Relaxed surfaces of GaN (P63mc)

Miller indices refer to the conventional cell with roughly a = 3.2 Å, c = 5.2 Å. A slab's termination, or an adsorbate's site, needn't be the most stable one. Unless it was free, the lattice is the bulk crystal's, which may come from another functional.

A (10-10) slab (16 Ga and 16 N atoms), relaxed in r2SCAN with the first 8 atoms held:
32
Lattice="3.1831 0 0 0 5.1835 0 0 0 34.1557" pbc="T T F"
Ga 0 0 15.24
N 0 1.953 15.24
Ga 1.592 2.592 16.159
N 1.592 4.545 16.159
Ga 1.592 0 17.997
N 1.592 1.953 17.997
Ga 0 2.592 18.916
N 0 4.545 18.916
N 1.592 1.95 6.996
Ga 1.592 0.158 7.241
Ga 0 2.571 7.79
N 0 4.52 7.871
N 0 1.959 9.725
Ga 0 0.019 9.771
Ga 1.592 2.58 10.628
N 1.592 4.54 10.645
Ga 1.592 0.005 12.49
N 1.592 1.955 12.484
Ga 0 2.591 13.399
N 0 4.545 13.4
N 0 1.953 20.755
Ga 0 5.182 20.756
Ga 1.592 2.596 21.665
N 1.592 4.547 21.672
N 1.592 1.948 23.51
Ga 1.592 5.172 23.528
Ga 0 2.611 24.385
N 0 4.551 24.431
N 0 1.928 26.284
Ga 0 5.163 26.365
Ga 1.592 2.749 26.915
N 1.592 4.542 27.16
